Relaxed structures from a DFT study of these cases:
- dichlorobis(cyclopentadienyl)hafnium adsorbed on a full inhibitor layer of aniline (bound by aniline + OH* → C6H6N* + H2O; 4.2 per nm²) on amorphous HfO2 with 6.7 OH per nm²
- the reaction [C6H6N]* + HfCp2Cl2 → Cl* + [C6H6N]Hf(C5H5)2Cl (HfCp2Cl2 = dichlorobis(cyclopentadienyl)hafnium) at a full inhibitor layer of aniline (bound by aniline + OH* → C6H6N* + H2O; 4.2 per nm²) on amorphous HfO2 with 6.7 OH per nm²
- the reaction O-H* + HfCp2Cl2 → O-Hf(C5H5)2Cl* + HCl (HfCp2Cl2 = dichlorobis(cyclopentadienyl)hafnium) at a full inhibitor layer of aniline (bound by aniline + OH* → C6H6N* + H2O; 4.2 per nm²) on amorphous HfO2 with 6.7 OH per nm²
- the reaction O-H* + HfCp2Cl2 → O-Hf(C5H5)Cl2* + CpH (HfCp2Cl2 = dichlorobis(cyclopentadienyl)hafnium) at a full inhibitor layer of aniline (bound by aniline + OH* → C6H6N* + H2O; 4.2 per nm²) on amorphous HfO2 with 6.7 OH per nm²
- dichlorobis(cyclopentadienyl)hafnium adsorbed on a full inhibitor layer of aniline (bound by aniline + OH* → C6H6N* + H2O; 4.2 per nm²), less one molecule per cell, on amorphous HfO2 with 6.7 OH per nm²
- the reaction O-H* + HfCp2Cl2 → O-Hf(C5H5)2Cl* + HCl (HfCp2Cl2 = dichlorobis(cyclopentadienyl)hafnium) at a full inhibitor layer of aniline (bound by aniline + OH* → C6H6N* + H2O; 4.2 per nm²), less one molecule per cell, on amorphous HfO2 with 6.7 OH per nm²
- the reaction [C6H6N]* + HfCp2Cl2 → Cl* + [C6H6N]Hf(C5H5)2Cl (HfCp2Cl2 = dichlorobis(cyclopentadienyl)hafnium) at a full inhibitor layer of aniline (bound by aniline + OH* → C6H6N* + H2O; 4.2 per nm²), less one molecule per cell, on amorphous HfO2 with 6.7 OH per nm²
- the reaction O-H* + HfCp2Cl2 → O-Hf(C5H5)Cl2* + CpH (HfCp2Cl2 = dichlorobis(cyclopentadienyl)hafnium) at a full inhibitor layer of aniline (bound by aniline + OH* → C6H6N* + H2O; 4.2 per nm²), less one molecule per cell, on amorphous HfO2 with 6.7 OH per nm²

They can include metastable forms and reference structures, such as a clean host or a free molecule. Learned potentials proposed many of the starting structures, and made any amorphous part.

A slab (C34Cl2H44Hf29N4O59), relaxed in r2SCAN+rVV10 with the first 49 atoms held:
172
Lattice="11.0452 0 0 -0.3012 10.8186 0 0 0 32.5" pbc="T T F"
H 3.936 6.808 6
O 4.147 7.473 6.655
H 0.503 1.544 7.021
H 2.618 3.776 7.005
O 1.034 0.885 7.479
O 1.971 3.436 7.627
H 6.892 8.544 7.691
O 1.544 9.102 7.869
O 9.528 8.735 8.066
Hf 3.057 7.979 8.209
H 4.377 10.627 8.22
O 2.018 6.307 8.3
O 4.565 9.685 8.312
O 6.901 8.257 8.61
Hf -0.088 9.996 8.559
O 10.165 4.413 8.75
Hf 2.333 1.742 8.914
O 4.261 1.958 8.916
Hf 1.026 4.792 8.981
H 6.879 6.044 8.958
O 9.872 0.572 9.287
O 6.962 5.309 9.578
O 7.571 2.533 9.751
Hf 8.725 8.243 9.782
O 1.72 0.124 9.932
Hf 5.617 9.168 10.042
O 1.548 3.061 10.13
Hf 8.717 4.309 10.109
O 3.958 7.954 10.117
Hf 5.618 2.347 10.356
O 9.403 6.454 10.389
O 10.53 9.066 10.431
O 5.564 0.263 10.567
Hf 8.797 1.012 10.78
O 7.66 9.826 10.836
O 0.983 5.385 10.872
O 5.046 4.194 10.951
O 6.887 7.56 10.973
O 9.74 2.813 11.216
Hf 6.206 5.764 11.69
O 1.466 8.172 11.661
Hf 0.733 10.249 11.7
Hf -0.152 6.857 11.828
Hf 0.517 3.438 11.92
O 7.726 4.499 11.956
O 4.279 2.079 12.061
O 6.846 1.814 12.203
Hf 3.387 7.977 12.179
O 5.192 9.052 12.168
O 9.965 0.195 12.269
O 1.006 1.506 12.365
O 4.16 6.137 12.351
O 10.289 5.04 12.594
O 2.772 10.174 12.567
Hf 5.161 0.31 12.655
Hf 7.376 8.713 12.749
Hf 4.027 3.944 12.779
O 9.405 8.089 12.794
O 2.058 4.14 13.21
O 6.727 6.918 13.471
O 6.686 10.474 13.506
Hf 7.413 3.169 13.592
O 5.774 4.393 13.566
O 0.413 9.904 13.732
O 0.401 6.846 13.944
Hf 10.762 1.081 14.006
O -0.035 3.158 14.22
O 8.827 1.784 14.298
O 2.966 8.064 14.272
O 4.412 0.071 14.551
O 3.86 2.868 14.638
Hf 10.229 5.143 14.578
Hf 10.11 8.619 14.749
O 8.269 4.756 14.754
O 7.936 8.776 14.84
Hf 2.205 10.088 14.767
O 6.413 1.923 14.94
O 1.573 1.206 15.085
Hf 1.908 3.368 15.129
H 5.539 5.074 15.1
Hf 7.855 0.203 15.172
Hf 7.427 6.688 15.353
Hf 1.874 6.826 15.416
O 9.587 10.553 15.393
O 9.455 6.839 15.627
O 3.152 5.213 15.668
Hf 4.706 1.546 15.915
O 0.72 5.004 15.876
O 0.899 8.599 15.886
O 5.782 5.458 15.984
H 7.444 3.828 16.42
O 6.429 0.125 16.661
N 3.127 10.614 16.823
O 3.009 2.805 16.945
H 3.93 9.992 16.931
H 9.835 3.787 17.033
N 6.688 7.661 17.101
H 5.686 7.503 17.157
C 7.758 3.329 17.317
Hf 4.254 4.678 17.343
H 6.204 10.385 17.448
H 0.835 0.063 17.516
H 2.551 2.506 17.744
N 5.439 2.761 17.708
C 9.095 3.314 17.673
Cl 3.15 7.382 17.705
H 9.177 8.504 17.664
H 10.823 5.696 17.892
C 2.909 0.078 18.098
C 6.794 2.725 18.116
C 7.08 8.427 18.165
C 1.536 0.246 18.323
H 0.604 8.216 18.264
H 6.301 6.07 18.406
C 8.419 8.802 18.38
H 4.881 2.363 18.468
O 2.8 4.679 18.785
N 5.606 5.438 18.795
C -0.133 6.199 18.844
C 9.501 2.721 18.86
H 4.849 0.157 19.025
C 0.315 7.524 19.042
H 5.098 8.593 18.969
H 10.545 2.741 19.149
C 6.139 8.84 19.134
C 3.785 0.311 19.175
C 7.207 2.097 19.293
C 8.784 9.468 19.537
C 1.081 0.652 19.576
H 0.017 0.773 19.727
C 8.545 2.116 19.667
H 9.823 9.729 19.673
H 6.481 1.616 19.937
C 6.009 4.999 20.034
Hf 2.014 5.923 19.961
C 10.623 5.646 20.122
H 7.775 6.236 20.098
H 4.452 6.823 20.087
H 2.754 8.854 20.152
H 10.251 4.652 20.312
C 6.525 9.473 20.306
C 3.322 0.741 20.41
H 4.339 3.667 20.356
C 0.279 7.794 20.433
C 7.859 9.78 20.53
C 1.959 0.92 20.62
H 8.835 1.655 20.603
C 7.186 5.496 20.634
C 5.262 4.055 20.767
H 0.527 8.735 20.897
C 3.937 7.204 20.971
C 3.117 8.303 21.01
H 5.77 9.723 21.047
C -0.177 6.641 21.094
H 4.032 0.937 21.207
H 8.171 10.269 21.444
H 1.589 1.278 21.573
Cl 2.057 4.549 21.916
C 7.599 5.049 21.877
C 5.683 3.623 22.016
H 10.783 6.513 22.162
H 8.511 5.448 22.305
C 4.409 6.926 22.365
H 5.497 7.099 22.389
C 2.919 8.712 22.389
H 5.074 2.904 22.555
C 6.856 4.104 22.585
H 4.288 5.894 22.7
H 2.282 9.528 22.698
C 3.673 7.923 23.184
H 7.183 3.761 23.559
H 3.739 7.981 24.262

A slab (C29Cl2H38Hf29N4O59), relaxed in r2SCAN+rVV10 with the first 49 atoms held:
161
Lattice="11.0452 0 0 -0.3012 10.8186 0 0 0 32.5" pbc="T T F"
H 3.936 6.808 6
O 4.147 7.473 6.655
H 0.503 1.544 7.021
H 2.618 3.776 7.005
O 1.034 0.885 7.479
O 1.971 3.436 7.627
H 6.892 8.544 7.691
O 1.544 9.102 7.869
O 9.528 8.735 8.066
Hf 3.057 7.979 8.209
H 4.377 10.627 8.22
O 2.018 6.307 8.3
O 4.565 9.685 8.312
O 6.901 8.257 8.61
Hf -0.088 9.996 8.559
O 10.165 4.413 8.75
Hf 2.333 1.742 8.914
O 4.261 1.958 8.916
Hf 1.026 4.792 8.981
H 6.879 6.044 8.958
O 9.872 0.572 9.287
O 6.962 5.309 9.578
O 7.571 2.533 9.751
Hf 8.725 8.243 9.782
O 1.72 0.124 9.932
Hf 5.617 9.168 10.042
O 1.548 3.061 10.13
Hf 8.717 4.309 10.109
O 3.958 7.954 10.117
Hf 5.618 2.347 10.356
O 9.403 6.454 10.389
O 10.53 9.066 10.431
O 5.564 0.263 10.567
Hf 8.797 1.012 10.78
O 7.66 9.826 10.836
O 0.983 5.385 10.872
O 5.046 4.194 10.951
O 6.887 7.56 10.973
O 9.74 2.813 11.216
Hf 6.206 5.764 11.69
O 1.466 8.172 11.661
Hf 0.733 10.249 11.7
Hf -0.152 6.857 11.828
Hf 0.517 3.438 11.92
O 7.726 4.499 11.956
O 4.279 2.079 12.061
O 6.846 1.814 12.203
Hf 3.387 7.977 12.179
O 5.192 9.052 12.168
O 9.963 0.189 12.264
O 1.003 1.5 12.35
O 4.163 6.138 12.353
O 10.284 5.041 12.595
O 2.776 10.183 12.57
Hf 5.158 0.307 12.653
Hf 4.039 3.947 12.784
O 9.405 8.096 12.801
Hf 7.374 8.704 12.759
O 2.067 4.124 13.19
O 6.74 6.906 13.473
O 6.682 10.47 13.515
Hf 7.421 3.167 13.594
O 5.787 4.398 13.576
O 0.414 9.902 13.732
O 0.417 6.838 13.929
Hf 10.755 1.075 13.988
O -0.036 3.15 14.194
O 8.828 1.778 14.301
O 2.955 8.079 14.264
O 4.421 0.08 14.561
Hf 10.235 5.127 14.581
O 3.884 2.883 14.651
O 8.283 4.705 14.813
Hf 10.103 8.631 14.758
Hf 2.208 10.103 14.767
O 7.924 8.765 14.86
O 1.573 1.214 15.048
O 6.434 1.939 14.963
Hf 1.898 3.361 15.098
H 5.596 5.056 15.111
Hf 7.853 0.198 15.18
Hf 7.456 6.654 15.366
Hf 1.849 6.843 15.395
O 9.584 10.559 15.382
O 3.151 5.242 15.585
O 9.478 6.823 15.588
Hf 4.725 1.549 15.929
O 0.726 4.985 15.868
O 0.891 8.602 15.889
O 5.813 5.455 16
H 7.613 3.651 16.612
O 6.444 0.153 16.687
N 3.094 10.68 16.832
O 2.993 2.811 16.898
H 3.862 10.026 16.989
Hf 4.209 4.663 17.221
N 6.904 7.521 17.218
H 0.847 0.548 17.306
H 5.892 7.523 17.31
Cl 3.341 7.626 17.548
H 6.249 10.457 17.507
C 7.74 3.362 17.643
H 9.504 8.077 17.557
H 2.505 2.55 17.694
H 9.8 3.939 17.696
N 5.368 2.791 17.759
C 2.818 0.163 18.079
C 7.451 8.409 18.113
C 1.484 0.584 18.182
C 8.834 8.643 18.194
C 8.97 3.529 18.266
C 6.649 2.867 18.358
H 4.74 2.388 18.462
O 2.762 4.835 18.515
H 0.507 7.825 18.564
H 5.932 6.265 18.794
H 0.237 5.189 18.876
N 5.161 5.637 19.02
H 5.568 8.871 19.037
C 6.628 9.095 19.03
C 9.349 9.515 19.14
C 3.597 0.154 19.248
H 10.418 9.667 19.184
H 4.32 10.617 19.2
C 0.982 1.044 19.395
H 10.992 1.362 19.441
C 0.704 7.271 19.469
C 9.136 3.201 19.608
C 0.533 5.882 19.644
C 6.834 2.489 19.69
Hf 3 6.346 19.749
C 7.158 9.946 19.988
C 8.526 10.176 20.045
H 10.084 3.373 20.103
H 5.995 2.095 20.255
C 8.064 2.662 20.308
H 3.558 3.884 20.342
C 5.329 5.157 20.31
C 3.082 0.596 20.459
C 1.775 1.067 20.539
H 7.203 6.166 20.627
C 1.2 7.813 20.682
H 6.489 10.416 20.701
H 9.249 0.024 20.786
C 4.316 4.387 20.936
C 0.97 5.55 20.945
H 1.462 8.846 20.853
C 6.428 5.567 21.094
Cl 4.291 7.994 21.063
H 3.709 0.559 21.344
H 8.173 2.394 21.352
H 0.989 4.559 21.375
H 1.37 1.415 21.482
C 1.37 6.752 21.593
C 4.42 4.063 22.3
C 6.509 5.229 22.422
H 1.772 6.835 22.591
H 3.646 3.449 22.749
C 5.497 4.483 23.046
H 7.365 5.557 23
H 5.573 4.231 24.096

A slab (C24H34Hf28N4O59), relaxed in r2SCAN+rVV10 with the first 49 atoms held:
149
Lattice="11.0452 0 0 -0.3012 10.8186 0 0 0 30" pbc="T T F"
H 3.936 6.808 6
O 4.147 7.473 6.655
H 0.503 1.544 7.021
H 2.618 3.776 7.005
O 1.034 0.885 7.479
O 1.971 3.436 7.627
H 6.892 8.544 7.691
O 1.544 9.102 7.87
O 9.528 8.735 8.066
Hf 3.057 7.979 8.209
H 4.377 10.627 8.22
O 2.018 6.307 8.3
O 4.565 9.685 8.312
O 6.901 8.257 8.61
Hf -0.088 9.996 8.559
O 10.165 4.413 8.75
Hf 2.333 1.742 8.914
O 4.261 1.958 8.916
Hf 1.026 4.792 8.981
H 6.879 6.044 8.958
O 9.872 0.572 9.287
O 6.962 5.309 9.578
O 7.571 2.533 9.751
Hf 8.725 8.243 9.782
O 1.72 0.124 9.932
Hf 5.617 9.168 10.042
O 1.548 3.061 10.13
Hf 8.717 4.309 10.109
O 3.958 7.954 10.117
Hf 5.618 2.347 10.356
O 9.403 6.454 10.389
O 10.53 9.066 10.431
O 5.564 0.263 10.567
Hf 8.797 1.012 10.78
O 7.66 9.826 10.836
O 0.983 5.385 10.872
O 5.046 4.194 10.951
O 6.887 7.56 10.973
O 9.74 2.813 11.216
Hf 6.206 5.764 11.69
O 1.466 8.172 11.661
Hf 0.733 10.249 11.7
Hf -0.152 6.857 11.828
Hf 0.517 3.438 11.92
O 7.726 4.499 11.956
O 4.279 2.079 12.061
O 6.846 1.814 12.203
Hf 3.387 7.977 12.179
O 5.192 9.052 12.168
O 9.967 0.186 12.262
O 1.001 1.494 12.352
O 4.179 6.127 12.353
Hf 5.155 0.296 12.647
O 10.283 5.037 12.591
O 2.79 10.193 12.555
Hf 4.045 3.952 12.819
O 9.397 8.11 12.802
Hf 7.373 8.689 12.762
O 2.07 4.026 13.144
O 6.75 6.887 13.478
O 6.701 10.459 13.512
Hf 7.481 3.155 13.567
O 5.809 4.338 13.614
O 0.438 9.911 13.729
O 0.385 6.87 13.905
Hf 10.779 1.071 13.987
O -0.048 3.155 14.209
O 2.988 8.111 14.241
O 8.853 1.756 14.298
O 4.462 0.042 14.565
Hf 10.245 5.15 14.576
O 3.873 2.811 14.787
O 8.294 4.706 14.819
Hf 10.141 8.617 14.752
Hf 2.232 10.092 14.773
O 7.92 8.745 14.896
O 6.496 1.909 14.955
H 5.717 4.953 14.987
O 1.58 1.225 15.077
Hf 1.875 3.357 15.099
Hf 7.896 0.161 15.174
O 3.184 5.207 15.175
Hf 7.481 6.659 15.389
Hf 1.899 6.827 15.366
O 9.614 10.539 15.374
O 9.496 6.828 15.6
O 0.754 5.036 15.828
Hf 4.851 1.505 15.92
O 5.828 5.393 15.91
O 0.948 8.622 15.864
H 7.615 3.472 16.611
O 6.526 0.165 16.723
N 3.124 10.677 16.852
Hf 4.15 4.905 16.966
H 3.871 10.006 17.045
O 2.619 3.422 17.116
O 3.052 6.757 17.125
H 0.921 0.714 17.26
N 6.939 7.348 17.318
H 9.457 8.208 17.495
H 6.293 10.414 17.51
N 5.21 2.926 17.661
C 7.627 3.35 17.683
H 6.036 7.035 17.658
H 9.711 3.811 17.843
H 2.227 2.985 17.883
H 2.949 7.225 17.965
C 2.851 0.25 18.079
C 1.542 0.748 18.146
C 7.409 8.351 18.135
C 8.754 8.762 18.106
H 4.516 2.655 18.36
C 6.441 3.042 18.356
C 8.807 3.547 18.387
C 9.209 9.792 18.912
H 10.256 10.064 18.863
N 4.47 5.409 18.983
C 6.557 9.016 19.046
H 5.527 8.683 19.131
H 4.318 10.662 19.237
C 3.61 0.242 19.261
C 1.047 1.283 19.332
H 5.36 5.023 19.298
H 1.915 6.115 19.342
H 0.031 1.664 19.351
C 6.483 2.911 19.751
C 8.838 3.438 19.773
C 8.353 10.454 19.789
C 7.027 10.041 19.859
C 3.981 6.274 19.951
C 2.615 6.617 20.003
H 5.569 2.668 20.287
H 9.756 3.615 20.321
H 9.013 0.447 20.408
C 3.101 0.756 20.446
C 7.668 3.11 20.448
C 1.822 1.303 20.488
H 6.345 10.526 20.551
H 5.883 6.586 20.904
C 4.829 6.846 20.916
C 2.144 7.544 20.926
H 1.09 7.8 20.927
H 3.713 0.732 21.341
H 1.43 1.716 21.408
H 7.672 3.016 21.528
C 4.346 7.751 21.847
C 3.004 8.125 21.849
H 5.03 8.182 22.569
H 2.634 8.847 22.565

A slab (C34Cl2H44Hf29N4O59), relaxed in r2SCAN+rVV10 with the first 49 atoms held:
172
Lattice="11.0452 0 0 -0.3012 10.8186 0 0 0 32.5" pbc="T T F"
H 3.936 6.808 6
O 4.147 7.473 6.655
H 0.503 1.544 7.021
H 2.618 3.776 7.005
O 1.034 0.885 7.479
O 1.971 3.436 7.627
H 6.892 8.544 7.691
O 1.544 9.102 7.869
O 9.528 8.735 8.066
Hf 3.057 7.979 8.209
H 4.377 10.627 8.22
O 2.018 6.307 8.3
O 4.565 9.685 8.312
O 6.901 8.257 8.61
Hf -0.088 9.996 8.559
O 10.165 4.413 8.75
Hf 2.333 1.742 8.914
O 4.261 1.958 8.916
Hf 1.026 4.792 8.981
H 6.879 6.044 8.958
O 9.872 0.572 9.287
O 6.962 5.309 9.578
O 7.571 2.533 9.751
Hf 8.725 8.243 9.782
O 1.72 0.124 9.932
Hf 5.617 9.168 10.042
O 1.548 3.061 10.13
Hf 8.717 4.309 10.109
O 3.958 7.954 10.117
Hf 5.618 2.347 10.356
O 9.403 6.454 10.389
O 10.53 9.066 10.431
O 5.564 0.263 10.567
Hf 8.797 1.012 10.78
O 7.66 9.826 10.836
O 0.983 5.385 10.872
O 5.046 4.194 10.951
O 6.887 7.56 10.973
O 9.74 2.813 11.216
Hf 6.206 5.764 11.69
O 1.466 8.172 11.661
Hf 0.733 10.249 11.7
Hf -0.152 6.857 11.828
Hf 0.517 3.438 11.92
O 7.726 4.499 11.956
O 4.279 2.079 12.061
O 6.846 1.814 12.203
Hf 3.387 7.977 12.179
O 5.192 9.052 12.168
O 9.972 0.19 12.257
O 1.007 1.496 12.356
O 4.175 6.123 12.355
Hf 5.165 0.298 12.645
O 10.279 5.036 12.584
O 2.789 10.187 12.553
Hf 4.043 3.95 12.815
O 9.395 8.112 12.795
Hf 7.369 8.686 12.763
O 2.071 4.033 13.156
O 6.742 6.884 13.473
O 6.702 10.458 13.518
Hf 7.481 3.151 13.572
O 5.803 4.33 13.621
O 0.439 9.914 13.729
O 0.385 6.873 13.898
Hf 10.777 1.072 13.986
O -0.052 3.154 14.202
O 8.851 1.751 14.298
O 2.986 8.109 14.252
O 4.455 0.052 14.55
Hf 10.237 5.145 14.566
Hf 10.132 8.618 14.745
O 3.862 2.813 14.817
O 8.288 4.693 14.828
Hf 2.233 10.091 14.767
O 7.918 8.739 14.889
O 6.498 1.905 14.957
H 5.71 4.946 14.989
O 1.572 1.232 15.096
Hf 1.868 3.352 15.108
Hf 7.899 0.154 15.185
O 3.195 5.221 15.203
Hf 7.484 6.648 15.389
Hf 1.869 6.84 15.375
O 9.614 10.538 15.361
O 9.498 6.823 15.576
O 0.751 5.046 15.804
Hf 4.859 1.491 15.923
O 5.81 5.384 15.915
O 0.939 8.624 15.863
O 6.519 0.155 16.727
H 7.508 3.507 16.662
N 3.154 10.648 16.829
Hf 4.126 4.91 16.955
H 3.905 9.971 16.983
O 2.528 3.516 17.159
O 2.931 6.694 17.195
H 1.009 0.79 17.335
N 7.018 7.328 17.312
H 9.489 8.332 17.357
H 6.299 10.421 17.525
N 5.092 2.936 17.677
C 7.518 3.306 17.723
H 6.199 6.918 17.747
H 2.302 2.858 17.835
H 9.626 3.644 17.905
H 2.932 7.173 18.029
C 8.781 8.861 17.984
C 2.932 0.199 18.086
C 7.474 8.361 18.102
C 1.651 0.756 18.208
H 4.4 2.633 18.365
C 6.33 2.992 18.382
C 8.709 3.391 18.433
H 10.246 10.249 18.653
C 9.219 9.924 18.754
H 0.8 6.625 18.996
C 6.639 8.967 19.065
C 3.721 0.105 19.243
Cl 4.745 5.722 19.204
H 5.642 8.562 19.216
H 4.414 10.493 19.172
C 1.206 1.238 19.438
H 0.209 1.66 19.505
C 8.378 10.527 19.681
C 6.357 2.766 19.761
C 8.731 3.167 19.803
C 0.361 7.197 19.802
C 7.088 10.033 19.837
H 0.456 4.368 20.01
H 1.826 8.851 20.138
H 9.5 6.095 20.194
H 9.028 0.534 20.287
H 5.433 2.535 20.283
H 9.661 3.212 20.352
C 10.16 6.918 20.43
C 0.887 8.375 20.383
C 3.264 0.571 20.468
C 7.548 2.858 20.463
C 2.006 1.157 20.572
H 6.419 10.479 20.563
H 3.009 4.656 20.737
C 0.822 4.38 21.025
H 3.894 0.475 21.344
C 2.172 4.533 21.408
C 9.943 7.898 21.412
C -0.003 8.796 21.392
H 1.656 1.537 21.524
H 7.55 2.677 21.533
H 5.4 8.066 22.007
H 0.127 9.655 22.03
Hf 0.936 6.586 22.149
H 3.618 6.68 22.108
H 9.1 7.95 22.083
C 0.042 4.271 22.204
H 10.012 4.188 22.26
N 2.88 7.314 22.387
C 4.796 8.799 22.535
C 2.23 4.491 22.824
C 3.434 8.525 22.766
H 6.441 10.127 22.849
C 5.38 9.965 23.006
C 0.922 4.324 23.312
H 3.116 4.605 23.429
C 2.683 9.491 23.459
C 4.927 0.096 23.691
H 1.651 9.28 23.706
C 3.274 10.663 23.908
H 5.388 0.999 24.071
H 0.629 4.305 24.349
Cl 0.046 7.176 24.309
H 2.974 0.56 24.458

A slab (C18ClH28Hf28N3O59), relaxed in r2SCAN+rVV10 with the first 49 atoms held:
137
Lattice="11.0452 0 0 -0.3012 10.8186 0 0 0 32.5" pbc="T T F"
H 3.936 6.808 6
O 4.147 7.473 6.655
H 0.503 1.544 7.021
H 2.618 3.776 7.005
O 1.034 0.885 7.479
O 1.971 3.436 7.627
H 6.892 8.544 7.691
O 1.544 9.102 7.869
O 9.528 8.735 8.066
Hf 3.057 7.979 8.209
H 4.377 10.627 8.22
O 2.018 6.307 8.3
O 4.565 9.685 8.312
O 6.901 8.257 8.61
Hf -0.088 9.996 8.559
O 10.165 4.413 8.75
Hf 2.333 1.742 8.914
O 4.261 1.958 8.916
Hf 1.026 4.792 8.981
H 6.879 6.044 8.958
O 9.872 0.572 9.287
O 6.962 5.309 9.578
O 7.571 2.533 9.751
Hf 8.725 8.243 9.782
O 1.72 0.124 9.932
Hf 5.617 9.168 10.042
O 1.548 3.061 10.13
Hf 8.717 4.309 10.109
O 3.958 7.954 10.117
Hf 5.618 2.347 10.356
O 9.403 6.454 10.389
O 10.53 9.066 10.431
O 5.564 0.263 10.567
Hf 8.797 1.012 10.78
O 7.66 9.826 10.836
O 0.983 5.385 10.872
O 5.046 4.194 10.951
O 6.887 7.56 10.973
O 9.74 2.813 11.216
Hf 6.206 5.764 11.69
O 1.466 8.172 11.661
Hf 0.733 10.249 11.7
Hf -0.152 6.857 11.828
Hf 0.517 3.438 11.92
O 7.726 4.499 11.956
O 4.279 2.079 12.061
O 6.846 1.814 12.203
Hf 3.387 7.977 12.179
O 5.192 9.052 12.168
O 9.968 0.187 12.26
O 1.004 1.495 12.354
O 4.177 6.125 12.354
Hf 5.156 0.297 12.648
O 10.281 5.037 12.588
O 2.79 10.19 12.555
Hf 4.044 3.951 12.816
O 9.395 8.111 12.798
Hf 7.368 8.689 12.763
O 2.071 4.034 13.15
O 6.744 6.888 13.478
O 6.699 10.459 13.518
Hf 7.481 3.153 13.569
O 5.806 4.335 13.618
O 0.438 9.913 13.728
O 0.381 6.874 13.903
Hf 10.775 1.07 13.986
O -0.052 3.153 14.2
O 2.986 8.106 14.248
O 8.849 1.752 14.3
O 4.457 0.044 14.562
Hf 10.238 5.148 14.57
Hf 10.135 8.617 14.743
O 3.869 2.812 14.796
O 8.289 4.704 14.818
Hf 2.231 10.091 14.772
O 7.919 8.744 14.893
O 6.495 1.905 14.955
H 5.715 4.953 14.982
O 1.575 1.228 15.083
Hf 1.871 3.35 15.098
Hf 7.894 0.158 15.182
O 3.202 5.215 15.192
Hf 7.481 6.661 15.393
Hf 1.879 6.833 15.372
O 9.613 10.538 15.369
O 9.496 6.828 15.592
O 0.757 5.036 15.805
Hf 4.854 1.502 15.924
O 5.815 5.392 15.909
O 0.945 8.624 15.862
H 7.572 3.504 16.607
O 6.513 0.158 16.727
N 3.124 10.675 16.848
Hf 4.14 4.904 16.952
H 3.871 10.003 17.037
O 2.591 3.458 17.125
O 2.956 6.7 17.175
H 0.931 0.732 17.266
N 6.957 7.351 17.308
H 9.427 8.352 17.417
H 6.279 10.409 17.515
N 5.168 2.941 17.66
C 7.592 3.35 17.675
H 6.125 6.941 17.717
H 9.681 3.8 17.831
H 2.243 2.945 17.868
H 2.898 7.121 18.036
C 2.862 0.256 18.077
C 1.557 0.765 18.149
C 7.4 8.363 18.131
C 8.713 8.857 18.056
H 4.484 2.655 18.363
C 6.413 3.034 18.35
C 8.78 3.522 18.374
H 10.166 10.225 18.793
C 9.139 9.894 18.871
C 6.546 8.951 19.091
Cl 4.611 5.631 19.246
H 5.544 8.546 19.208
H 4.339 10.674 19.22
C 3.629 0.25 19.253
C 1.074 1.311 19.336
H 0.063 1.703 19.36
C 6.463 2.859 19.736
C 8.819 3.376 19.756
C 8.282 10.479 19.796
C 6.987 9.985 19.909
H 5.549 2.629 20.275
H 9.739 3.542 20.303
H 8.918 0.475 20.424
C 3.132 0.776 20.438
C 7.652 3.033 20.429
C 1.857 1.33 20.486
H 6.31 10.41 20.642
H 3.752 0.76 21.327
H 1.475 1.754 21.406
H 7.66 2.918 21.507
